Relaxed structures from a DFT study of a neutral Sb atom on Si's site in clean Si(001)-2×1

They can include metastable forms and reference structures, such as a clean host or a free molecule. Learned potentials proposed many of the starting structures, and made any amorphous part.

A slab (H32SbSi223, net moment 1 μB), relaxed in r2SCAN+rVV10 with the first 64 atoms held:
256
Lattice="15.3748 0 0 0 15.3748 0 0 0 32.5" pbc="T T F"
H 1.133 1.922 6
H 2.711 1.922 6
H 4.977 1.922 6
H 6.554 1.922 6
H 8.82 1.922 6
H 10.398 1.922 6
H 12.664 1.922 6
H 14.242 1.922 6
H 1.133 5.766 6
H 2.711 5.766 6
H 4.977 5.766 6
H 6.554 5.766 6
H 8.82 5.766 6
H 10.398 5.766 6
H 12.664 5.766 6
H 14.242 5.766 6
H 1.133 9.609 6
H 2.711 9.609 6
H 4.977 9.609 6
H 6.554 9.609 6
H 8.82 9.609 6
H 10.398 9.609 6
H 12.664 9.609 6
H 14.242 9.609 6
H 1.133 13.453 6
H 2.711 13.453 6
H 4.977 13.453 6
H 6.554 13.453 6
H 8.82 13.453 6
H 10.398 13.453 6
H 12.664 13.453 6
H 14.242 13.453 6
Si 0 1.922 6.968
Si 3.844 1.922 6.968
Si 7.687 1.922 6.968
Si 11.531 1.922 6.968
Si 0 5.766 6.968
Si 3.844 5.766 6.968
Si 7.687 5.766 6.968
Si 11.531 5.766 6.968
Si 0 9.609 6.968
Si 3.844 9.609 6.968
Si 7.687 9.609 6.968
Si 11.531 9.609 6.968
Si 0 13.453 6.968
Si 3.844 13.453 6.968
Si 7.687 13.453 6.968
Si 11.531 13.453 6.968
Si 0 0 8.327
Si 3.844 0 8.327
Si 7.687 0 8.327
Si 11.531 0 8.327
Si 0 3.844 8.327
Si 3.844 3.844 8.327
Si 7.687 3.844 8.327
Si 11.531 3.844 8.327
Si 0 7.687 8.327
Si 3.844 7.687 8.327
Si 7.687 7.687 8.327
Si 11.531 7.687 8.327
Si 0 11.531 8.327
Si 3.844 11.531 8.327
Si 7.687 11.531 8.327
Si 11.531 11.531 8.327
Si 1.922 0 9.68
Si 5.766 0 9.688
Si 9.61 0 9.68
Si 13.453 0 9.688
Si 1.922 3.844 9.681
Si 5.765 3.844 9.688
Si 9.609 3.844 9.68
Si 13.453 3.844 9.688
Si 1.922 7.687 9.68
Si 5.766 7.687 9.688
Si 9.61 7.687 9.68
Si 13.453 7.687 9.688
Si 1.922 11.531 9.681
Si 5.765 11.531 9.688
Si 9.609 11.531 9.68
Si 13.453 11.531 9.688
Si 1.922 1.922 11.036
Si 5.766 1.922 11.049
Si 9.609 1.922 11.036
Si 13.453 1.922 11.049
Si 1.922 5.766 11.036
Si 5.766 5.766 11.05
Si 9.609 5.766 11.035
Si 13.453 5.766 11.049
Si 1.922 9.609 11.036
Si 5.766 9.609 11.05
Si 9.609 9.609 11.035
Si 13.453 9.609 11.049
Si 1.922 13.453 11.036
Si 5.766 13.453 11.049
Si 9.609 13.453 11.035
Si 13.453 13.453 11.049
Si 0.008 1.921 12.401
Si 3.836 1.922 12.401
Si 7.696 1.921 12.401
Si 11.523 1.922 12.401
Si 0.008 5.766 12.401
Si 3.836 5.766 12.402
Si 7.696 5.766 12.402
Si 11.522 5.766 12.401
Si 0.008 9.608 12.4
Si 3.836 9.609 12.402
Si 7.696 9.608 12.401
Si 11.523 9.61 12.401
Si 0.008 13.453 12.401
Si 3.836 13.453 12.401
Si 7.696 13.453 12.401
Si 11.523 13.453 12.401
Si 0.009 0 13.76
Si 3.831 0 13.761
Si 7.697 0 13.761
Si 11.514 0 13.76
Si 0.016 3.844 13.759
Si 3.835 3.844 13.761
Si 7.704 3.843 13.76
Si 11.521 3.844 13.761
Si 0.008 7.687 13.761
Si 3.828 7.688 13.761
Si 7.696 7.687 13.762
Si 11.513 7.688 13.76
Si 0.016 11.53 13.759
Si 3.835 11.532 13.761
Si 7.704 11.531 13.76
Si 11.522 11.531 13.761
Si 1.919 0 15.143
Si 5.764 0 15.096
Si 9.605 0 15.147
Si 13.447 0 15.092
Si 1.925 3.844 15.145
Si 5.771 3.843 15.092
Si 9.613 3.844 15.146
Si 13.458 3.844 15.092
Si 1.917 7.688 15.146
Si 5.761 7.687 15.095
Si 9.605 7.687 15.147
Si 13.446 7.687 15.092
Si 1.925 11.531 15.145
Si 5.771 11.531 15.092
Si 9.613 11.531 15.146
Si 13.458 11.531 15.091
Si 5.769 1.924 16.443
Si 13.453 1.923 16.44
Si 5.765 5.764 16.441
Si 13.451 5.766 16.44
Si 5.765 9.611 16.442
Si 13.451 9.609 16.44
Si 5.769 13.451 16.443
Si 13.453 13.452 16.439
Si 1.923 1.921 16.513
Si 9.61 1.922 16.517
Si 1.922 5.766 16.516
Si 9.606 5.765 16.518
Si 1.922 9.609 16.516
Si 9.606 9.61 16.517
Si 1.923 13.454 16.513
Si 9.61 13.453 16.517
Si 3.883 1.923 17.835
Si 7.652 1.925 17.843
Si 11.571 1.923 17.837
Si 15.337 1.919 17.834
Si 3.882 5.765 17.838
Si 7.646 5.764 17.84
Si 11.569 5.763 17.837
Si 15.334 5.766 17.836
Si 3.882 9.609 17.838
Si 7.646 9.611 17.84
Si 11.569 9.611 17.837
Si 15.334 9.61 17.836
Si 3.883 13.451 17.834
Si 7.652 13.45 17.842
Si 11.571 13.451 17.837
Si 15.337 13.456 17.833
Si 3.926 0 19.189
Si 7.655 0 19.198
Si 11.617 -0.001 19.191
Si 15.341 0 19.198
Si 3.88 3.842 19.197
Si 7.612 3.847 19.206
Si 11.561 3.843 19.201
Si 15.295 3.841 19.189
Si 3.928 7.687 19.196
Si 7.645 7.687 19.196
Si 11.607 7.687 19.192
Si 15.341 7.688 19.196
Si 3.88 11.532 19.196
Si 7.611 11.529 19.206
Si 11.561 11.532 19.2
Si 15.295 11.535 19.189
Si 1.954 0 20.431
Si 9.645 -0.001 20.428
Si 1.892 3.843 20.43
Si 1.953 7.687 20.432
Si 9.632 7.687 20.428
Si 1.892 11.532 20.43
Si 9.585 3.852 20.456
Si 9.585 11.522 20.456
Si 5.79 0 20.665
Si 13.481 0 20.672
Si 5.736 3.844 20.673
Si 13.427 3.835 20.662
Si 5.791 7.688 20.678
Si 13.476 7.688 20.664
Si 5.736 11.531 20.673
Si 13.427 11.54 20.662
Si 1.919 1.922 21.764
Si 9.612 1.915 21.769
Si 1.922 5.764 21.765
Si 9.575 5.785 21.775
Si 1.922 9.611 21.763
Si 9.575 9.59 21.774
Si 1.919 13.453 21.764
Si 9.612 13.459 21.77
Si 5.758 1.917 22.07
Si 13.449 1.921 22.077
Si 5.768 5.761 22.08
Si 13.469 5.759 22.056
Si 5.768 9.614 22.08
Si 13.468 9.617 22.055
Si 5.759 13.458 22.07
Si 13.45 13.454 22.078
Si 3.728 1.814 23.312
Si 11.418 1.801 23.323
Si 0.11 2.028 23.312
Si 7.791 2.004 23.304
Si 0.114 5.653 23.313
Si 7.806 5.682 23.301
Si 11.427 5.794 23.275
Si 3.732 5.872 23.311
Si 3.732 9.506 23.309
Si 11.426 9.585 23.274
Si 0.114 9.72 23.312
Si 7.807 9.693 23.301
Si 0.11 13.346 23.312
Si 7.791 13.368 23.305
Si 3.728 13.563 23.312
Si 11.419 13.575 23.325
Si 8.691 -0.002 24.048
Si 2.848 3.845 24.049
Si 10.489 3.805 24.046
Si 0.989 7.687 24.047
Si 2.848 11.533 24.048
Si 10.487 11.573 24.049
Si 0.99 -0.001 24.052
Si 10.772 7.689 24.485
Si 8.276 3.837 24.722
Si 8.273 11.537 24.725
Si 3.211 0.001 24.772
Si 10.911 0.001 24.794
Si 0.627 3.84 24.773
Si 3.209 7.689 24.762
Si 0.627 11.533 24.772
Sb 8.176 7.687 24.939

A slab (H32SbSi223, net moment 1 μB), relaxed in r2SCAN+rVV10 with the first 64 atoms held:
256
Lattice="15.3748 0 0 0 15.3748 0 0 0 32.5" pbc="T T F"
H 1.133 1.922 6
H 2.711 1.922 6
H 4.977 1.922 6
H 6.554 1.922 6
H 8.82 1.922 6
H 10.398 1.922 6
H 12.664 1.922 6
H 14.242 1.922 6
H 1.133 5.766 6
H 2.711 5.766 6
H 4.977 5.766 6
H 6.554 5.766 6
H 8.82 5.766 6
H 10.398 5.766 6
H 12.664 5.766 6
H 14.242 5.766 6
H 1.133 9.609 6
H 2.711 9.609 6
H 4.977 9.609 6
H 6.554 9.609 6
H 8.82 9.609 6
H 10.398 9.609 6
H 12.664 9.609 6
H 14.242 9.609 6
H 1.133 13.453 6
H 2.711 13.453 6
H 4.977 13.453 6
H 6.554 13.453 6
H 8.82 13.453 6
H 10.398 13.453 6
H 12.664 13.453 6
H 14.242 13.453 6
Si 0 1.922 6.968
Si 3.844 1.922 6.968
Si 7.687 1.922 6.968
Si 11.531 1.922 6.968
Si 0 5.766 6.968
Si 3.844 5.766 6.968
Si 7.687 5.766 6.968
Si 11.531 5.766 6.968
Si 0 9.609 6.968
Si 3.844 9.609 6.968
Si 7.687 9.609 6.968
Si 11.531 9.609 6.968
Si 0 13.453 6.968
Si 3.844 13.453 6.968
Si 7.687 13.453 6.968
Si 11.531 13.453 6.968
Si 0 0 8.327
Si 3.844 0 8.327
Si 7.687 0 8.327
Si 11.531 0 8.327
Si 0 3.844 8.327
Si 3.844 3.844 8.327
Si 7.687 3.844 8.327
Si 11.531 3.844 8.327
Si 0 7.687 8.327
Si 3.844 7.687 8.327
Si 7.687 7.687 8.327
Si 11.531 7.687 8.327
Si 0 11.531 8.327
Si 3.844 11.531 8.327
Si 7.687 11.531 8.327
Si 11.531 11.531 8.327
Si 1.922 0 9.68
Si 5.766 0 9.688
Si 9.609 0 9.68
Si 13.453 0 9.688
Si 1.922 3.844 9.681
Si 5.766 3.844 9.688
Si 9.61 3.844 9.68
Si 13.453 3.844 9.688
Si 1.922 7.687 9.68
Si 5.766 7.687 9.688
Si 9.609 7.687 9.68
Si 13.453 7.687 9.688
Si 1.922 11.531 9.681
Si 5.766 11.531 9.688
Si 9.61 11.531 9.68
Si 13.453 11.531 9.688
Si 1.922 1.921 11.036
Si 5.766 1.922 11.049
Si 9.609 1.922 11.035
Si 13.453 1.922 11.049
Si 1.922 5.766 11.036
Si 5.766 5.766 11.05
Si 9.609 5.766 11.036
Si 13.453 5.766 11.05
Si 1.922 9.609 11.036
Si 5.766 9.609 11.05
Si 9.609 9.609 11.036
Si 13.453 9.609 11.05
Si 1.922 13.453 11.036
Si 5.766 13.453 11.049
Si 9.609 13.453 11.035
Si 13.453 13.453 11.049
Si 0.008 1.921 12.401
Si 3.836 1.922 12.401
Si 7.696 1.922 12.401
Si 11.523 1.922 12.401
Si 0.008 5.765 12.402
Si 3.836 5.766 12.401
Si 7.696 5.765 12.401
Si 11.523 5.766 12.402
Si 0.008 9.609 12.402
Si 3.836 9.609 12.401
Si 7.696 9.609 12.401
Si 11.523 9.609 12.402
Si 0.008 13.453 12.401
Si 3.836 13.453 12.401
Si 7.696 13.452 12.401
Si 11.523 13.454 12.401
Si 0.013 0 13.761
Si 3.835 0 13.76
Si 7.704 0 13.759
Si 11.521 0 13.761
Si 0.009 3.843 13.76
Si 3.828 3.844 13.759
Si 7.697 3.843 13.761
Si 11.515 3.844 13.76
Si 0.016 7.687 13.761
Si 3.836 7.688 13.761
Si 7.705 7.687 13.76
Si 11.523 7.688 13.762
Si 0.009 11.532 13.76
Si 3.828 11.531 13.759
Si 7.697 11.531 13.761
Si 11.515 11.532 13.76
Si 1.924 0 15.143
Si 5.772 0 15.092
Si 9.613 0 15.146
Si 13.454 0 15.097
Si 1.918 3.844 15.145
Si 5.761 3.844 15.092
Si 9.605 3.844 15.146
Si 13.448 3.842 15.091
Si 1.926 7.687 15.146
Si 5.773 7.687 15.093
Si 9.614 7.687 15.148
Si 13.458 7.687 15.095
Si 1.918 11.531 15.145
Si 5.761 11.531 15.092
Si 9.605 11.531 15.146
Si 13.448 11.532 15.091
Si 5.766 1.922 16.44
Si 13.449 1.924 16.444
Si 5.769 5.765 16.441
Si 13.455 5.762 16.44
Si 5.769 9.61 16.441
Si 13.455 9.612 16.44
Si 5.766 13.453 16.44
Si 13.449 13.451 16.444
Si 1.919 1.921 16.513
Si 9.609 1.922 16.517
Si 1.922 5.765 16.516
Si 9.613 5.765 16.517
Si 1.922 9.61 16.516
Si 9.613 9.61 16.517
Si 1.919 13.454 16.513
Si 9.609 13.453 16.517
Si 3.881 1.918 17.832
Si 7.648 1.923 17.837
Si 11.566 1.924 17.843
Si 15.334 1.923 17.836
Si 3.885 5.764 17.836
Si 7.651 5.764 17.839
Si 11.574 5.761 17.838
Si 15.337 5.765 17.838
Si 3.885 9.61 17.835
Si 7.651 9.612 17.838
Si 11.575 9.613 17.838
Si 15.337 9.611 17.838
Si 11.566 13.45 17.844
Si 3.881 13.456 17.833
Si 7.648 13.452 17.837
Si 15.334 13.453 17.836
Si 3.874 0 19.197
Si 7.601 0 19.193
Si 11.562 0 19.199
Si 15.29 0 19.192
Si 3.924 3.839 19.188
Si 7.657 3.842 19.201
Si 11.606 3.845 19.208
Si 15.339 3.842 19.197
Si 3.88 7.687 19.195
Si 7.615 7.688 19.194
Si 11.582 7.687 19.188
Si 15.295 7.688 19.194
Si 3.923 11.535 19.188
Si 7.657 11.533 19.201
Si 11.605 11.529 19.208
Si 15.339 11.533 19.197
Si 1.887 0 20.432
Si 9.572 0.001 20.431
Si 1.953 3.843 20.431
Si 1.894 7.688 20.432
Si 9.599 7.688 20.419
Si 1.953 11.532 20.431
Si 9.633 3.85 20.459
Si 9.633 11.525 20.46
Si 5.733 0 20.67
Si 13.423 0 20.67
Si 5.791 3.833 20.661
Si 13.482 3.842 20.673
Si 5.743 7.687 20.664
Si 13.432 7.687 20.674
Si 5.791 11.541 20.662
Si 13.482 11.533 20.673
Si 1.922 1.922 21.765
Si 9.603 1.915 21.776
Si 1.927 5.765 21.764
Si 9.642 5.791 21.767
Si 1.927 9.61 21.765
Si 9.642 9.585 21.768
Si 1.922 13.453 21.765
Si 9.603 13.461 21.775
Si 5.766 1.918 22.077
Si 13.456 1.918 22.074
Si 5.751 5.757 22.055
Si 13.456 5.762 22.074
Si 5.751 9.617 22.055
Si 13.456 9.613 22.074
Si 5.766 13.456 22.077
Si 13.456 13.456 22.074
Si 7.803 5.779 23.25
Si 0.113 1.813 23.314
Si 7.793 1.784 23.328
Si 3.732 2.029 23.313
Si 11.423 2.013 23.314
Si 3.733 5.655 23.314
Si 11.42 5.693 23.302
Si 0.115 5.871 23.307
Si 0.115 9.502 23.309
Si 7.802 9.593 23.251
Si 3.733 9.721 23.315
Si 11.42 9.682 23.301
Si 3.732 13.348 23.312
Si 11.423 13.363 23.313
Si 0.113 13.559 23.313
Si 7.793 13.589 23.327
Si 0.997 3.843 24.047
Si 8.712 3.787 24.031
Si 0.997 11.53 24.048
Si 8.711 11.585 24.03
Si 2.85 0.001 24.051
Si 10.527 0.001 24.063
Si 2.859 7.688 24.05
Si 10.907 7.688 24.414
Si 10.919 3.849 24.727
Si 10.917 11.526 24.725
Si 0.63 -0.001 24.77
Si 8.305 -0.001 24.808
Si 3.218 3.842 24.774
Si 0.638 7.686 24.763
Si 3.218 11.535 24.774
Sb 8.319 7.686 24.967

A slab (H32SbSi223, net moment 1 μB), relaxed in r2SCAN+rVV10 with the first 64 atoms held:
256
Lattice="15.3748 0 0 0 15.3748 0 0 0 32.5" pbc="T T F"
H 1.133 1.922 6
H 2.711 1.922 6
H 4.977 1.922 6
H 6.554 1.922 6
H 8.82 1.922 6
H 10.398 1.922 6
H 12.664 1.922 6
H 14.242 1.922 6
H 1.133 5.766 6
H 2.711 5.766 6
H 4.977 5.766 6
H 6.554 5.766 6
H 8.82 5.766 6
H 10.398 5.766 6
H 12.664 5.766 6
H 14.242 5.766 6
H 1.133 9.609 6
H 2.711 9.609 6
H 4.977 9.609 6
H 6.554 9.609 6
H 8.82 9.609 6
H 10.398 9.609 6
H 12.664 9.609 6
H 14.242 9.609 6
H 1.133 13.453 6
H 2.711 13.453 6
H 4.977 13.453 6
H 6.554 13.453 6
H 8.82 13.453 6
H 10.398 13.453 6
H 12.664 13.453 6
H 14.242 13.453 6
Si 0 1.922 6.968
Si 3.844 1.922 6.968
Si 7.687 1.922 6.968
Si 11.531 1.922 6.968
Si 0 5.766 6.968
Si 3.844 5.766 6.968
Si 7.687 5.766 6.968
Si 11.531 5.766 6.968
Si 0 9.609 6.968
Si 3.844 9.609 6.968
Si 7.687 9.609 6.968
Si 11.531 9.609 6.968
Si 0 13.453 6.968
Si 3.844 13.453 6.968
Si 7.687 13.453 6.968
Si 11.531 13.453 6.968
Si 0 0 8.327
Si 3.844 0 8.327
Si 7.687 0 8.327
Si 11.531 0 8.327
Si 0 3.844 8.327
Si 3.844 3.844 8.327
Si 7.687 3.844 8.327
Si 11.531 3.844 8.327
Si 0 7.687 8.327
Si 3.844 7.687 8.327
Si 7.687 7.687 8.327
Si 11.531 7.687 8.327
Si 0 11.531 8.327
Si 3.844 11.531 8.327
Si 7.687 11.531 8.327
Si 11.531 11.531 8.327
Si 1.922 0 9.681
Si 5.766 0 9.688
Si 9.609 0 9.68
Si 13.453 0 9.688
Si 1.922 3.844 9.681
Si 5.766 3.844 9.688
Si 9.609 3.844 9.681
Si 13.453 3.844 9.688
Si 1.922 7.688 9.681
Si 5.766 7.687 9.688
Si 9.61 7.687 9.681
Si 13.453 7.688 9.688
Si 1.922 11.531 9.681
Si 5.766 11.531 9.688
Si 9.609 11.531 9.68
Si 13.452 11.531 9.688
Si 1.922 1.922 11.037
Si 5.766 1.922 11.049
Si 9.609 1.922 11.036
Si 13.453 1.922 11.05
Si 1.922 5.766 11.036
Si 5.766 5.765 11.049
Si 9.609 5.766 11.036
Si 13.452 5.766 11.049
Si 1.922 9.609 11.037
Si 5.766 9.609 11.049
Si 9.609 9.609 11.036
Si 13.452 9.609 11.05
Si 1.922 13.453 11.036
Si 5.766 13.453 11.049
Si 9.609 13.453 11.035
Si 13.451 13.453 11.048
Si 0.008 1.921 12.402
Si 3.837 1.922 12.402
Si 7.696 1.921 12.402
Si 11.523 1.922 12.402
Si 0.008 5.766 12.401
Si 3.837 5.766 12.401
Si 7.696 5.766 12.402
Si 11.523 5.765 12.402
Si 0.008 9.609 12.401
Si 3.837 9.61 12.401
Si 7.696 9.609 12.402
Si 11.522 9.61 12.402
Si 0.006 13.452 12.398
Si 3.837 13.453 12.401
Si 7.696 13.453 12.401
Si 11.521 13.453 12.401
Si 3.831 0 13.76
Si 7.697 -0.001 13.761
Si 11.513 0 13.76
Si 0.015 3.844 13.76
Si 3.836 3.844 13.761
Si 7.705 3.844 13.76
Si 11.522 3.844 13.761
Si 0.008 7.687 13.76
Si 3.829 7.688 13.76
Si 7.697 7.687 13.761
Si 11.514 7.688 13.76
Si 0.013 11.532 13.759
Si 3.837 11.532 13.761
Si 7.704 11.531 13.76
Si 11.52 11.532 13.762
Si 0.008 15.372 13.758
Si 5.764 0 15.096
Si 9.604 -0.001 15.148
Si 1.926 3.844 15.143
Si 5.773 3.843 15.093
Si 9.614 3.843 15.148
Si 13.457 3.844 15.095
Si 1.918 7.688 15.143
Si 5.762 7.688 15.095
Si 9.605 7.688 15.148
Si 13.447 7.687 15.092
Si 1.925 11.534 15.141
Si 5.772 11.533 15.095
Si 9.612 11.532 15.148
Si 13.455 11.532 15.095
Si 1.919 15.372 15.141
Si 13.448 15.371 15.09
Si 5.771 1.923 16.444
Si 13.454 1.918 16.437
Si 5.768 5.765 16.442
Si 13.45 5.767 16.442
Si 5.766 9.611 16.442
Si 13.447 9.608 16.441
Si 5.771 13.453 16.447
Si 13.452 13.453 16.443
Si 1.92 1.919 16.508
Si 9.611 1.921 16.518
Si 1.921 5.766 16.513
Si 9.611 5.765 16.518
Si 1.915 9.613 16.508
Si 9.607 9.609 16.518
Si 1.927 13.453 16.514
Si 9.609 13.453 16.52
Si 3.88 1.915 17.827
Si 7.653 1.922 17.845
Si 11.574 1.913 17.835
Si 15.337 1.917 17.832
Si 3.883 5.766 17.833
Si 7.651 5.765 17.84
Si 11.569 5.767 17.843
Si 15.335 5.766 17.835
Si 3.875 9.622 17.826
Si 7.648 9.613 17.842
Si 11.566 9.608 17.842
Si 15.331 9.611 17.832
Si 3.887 13.454 17.84
Si 7.652 13.455 17.847
Si 11.569 13.452 17.842
Si 15.341 13.453 17.832
Si 3.933 0.002 19.197
Si 7.663 0.003 19.209
Si 3.868 3.836 19.182
Si 7.62 3.847 19.205
Si 11.577 3.836 19.189
Si 15.293 3.839 19.187
Si 3.905 7.7 19.176
Si 7.652 7.687 19.198
Si 11.598 7.688 19.208
Si 15.328 7.69 19.191
Si 3.878 11.533 19.201
Si 7.613 11.531 19.207
Si 11.564 11.53 19.2
Si 15.296 11.532 19.189
Si 11.611 15.372 19.204
Si 15.349 15.371 19.193
Si 1.959 0 20.434
Si 1.889 3.838 20.429
Si 9.603 3.821 20.441
Si 1.937 7.695 20.426
Si 1.891 11.534 20.435
Si 9.643 0.003 20.459
Si 9.622 7.703 20.462
Si 9.587 11.534 20.451
Si 5.774 7.723 20.643
Si 5.801 0.007 20.677
Si 5.727 3.815 20.652
Si 13.43 3.837 20.666
Si 13.475 7.686 20.674
Si 5.738 11.537 20.676
Si 13.429 11.533 20.663
Si 13.492 15.366 20.663
Si 1.883 5.769 21.746
Si 9.705 5.751 21.734
Si 1.934 1.922 21.768
Si 9.638 1.921 21.796
Si 1.919 9.611 21.765
Si 9.615 9.62 21.798
Si 1.927 13.455 21.771
Si 9.617 13.452 21.781
Si 5.591 5.778 21.971
Si 5.783 1.921 22.097
Si 13.472 1.911 22.059
Si 13.451 5.757 22.07
Si 5.76 9.615 22.085
Si 13.459 9.617 22.064
Si 13.46 13.448 22.07
Si 5.771 13.46 22.078
Si 3.741 1.814 23.322
Si 11.462 1.793 23.311
Si 0.12 2.02 23.305
Si 7.83 1.999 23.327
Si 0.097 5.655 23.31
Si 11.436 5.838 23.33
Si 3.656 5.882 23.311
Si 3.724 9.503 23.314
Si 11.442 9.526 23.317
Si 0.109 9.718 23.31
Si 7.792 9.79 23.325
Si 0.114 13.343 23.312
Si 7.803 13.355 23.311
Si 11.434 13.548 23.311
Si 3.739 13.562 23.315
Sb 7.744 5.661 23.422
Si 0.977 7.686 24.047
Si 10.544 11.54 24.045
Si 0.996 15.368 24.05
Si 8.708 15.354 24.025
Si 2.832 3.831 24.05
Si 10.622 3.795 24.091
Si 8.796 7.876 24.12
Si 2.854 11.536 24.051
Si 0.614 3.837 24.766
Si 3.197 7.696 24.783
Si 11.005 7.698 24.787
Si 0.633 11.53 24.769
Si 8.325 11.574 24.791
Si 3.217 15.373 24.774
Si 10.92 15.36 24.763
Si 8.43 3.643 24.974
